Relaxed point defects in NiCo3 (P63/mmc)

Each is one defect in a periodic cell, named by the atoms that it adds and removes. Nearby atoms may have rearranged, and its site needn't be the most stable one. Unless it was free, the lattice is the bulk crystal's, which may come from another functional.

One interstitial H atom (Co36HNi12, net moment 72.5 μB), relaxed in r2SCAN with the lattice free:
49
Lattice="-0.0025 0.0015 8.0107 7.433 4.2983 -0.0016 -7.4271 4.288 0.0031" pbc="T T T"
Co -2.472 2.871 0.986
Ni -0.007 2.865 0.974
Co 2.512 2.894 0.96
Co -6.199 4.958 0.963
Co -3.686 4.989 0.98
Co -1.244 4.997 0.986
Co 1.255 5.01 0.981
Co 3.711 5.004 0.984
Co 6.2 4.999 0.98
Ni -2.466 7.149 0.987
Co 0.005 7.162 0.986
Ni 2.487 7.152 0.986
H 1.241 2.145 1.986
Co -0.03 1.396 3.012
Co -3.702 3.581 2.989
Co -1.26 3.589 2.994
Co 1.253 3.62 3.012
Co 3.714 3.59 2.99
Ni -4.939 5.713 3.001
Co -2.474 5.707 2.989
Ni 0 5.725 2.987
Co 2.482 5.714 2.988
Ni 4.953 5.728 2.986
Co -1.224 7.872 2.989
Co 1.232 7.867 2.992
Co -2.476 2.873 4.992
Ni 0 2.861 4.993
Co 2.483 2.879 4.996
Co -6.201 4.991 4.999
Co -3.698 4.996 4.994
Co -1.248 5 4.992
Co 1.252 5.006 4.993
Co 3.706 5.003 4.988
Co 6.202 5.003 4.991
Ni -2.47 7.151 4.992
Co 0.004 7.167 4.99
Ni 2.483 7.154 4.991
Co -0.004 1.413 6.986
Co -3.701 3.58 6.993
Co -1.25 3.583 6.992
Co 1.252 3.589 6.986
Co 3.71 3.587 6.99
Ni -4.948 5.718 6.992
Co -2.473 5.707 6.993
Ni 0.002 5.724 6.993
Co 2.481 5.711 6.994
Ni 4.955 5.727 6.991
Co -1.221 7.874 6.995
Co 1.232 7.872 6.991
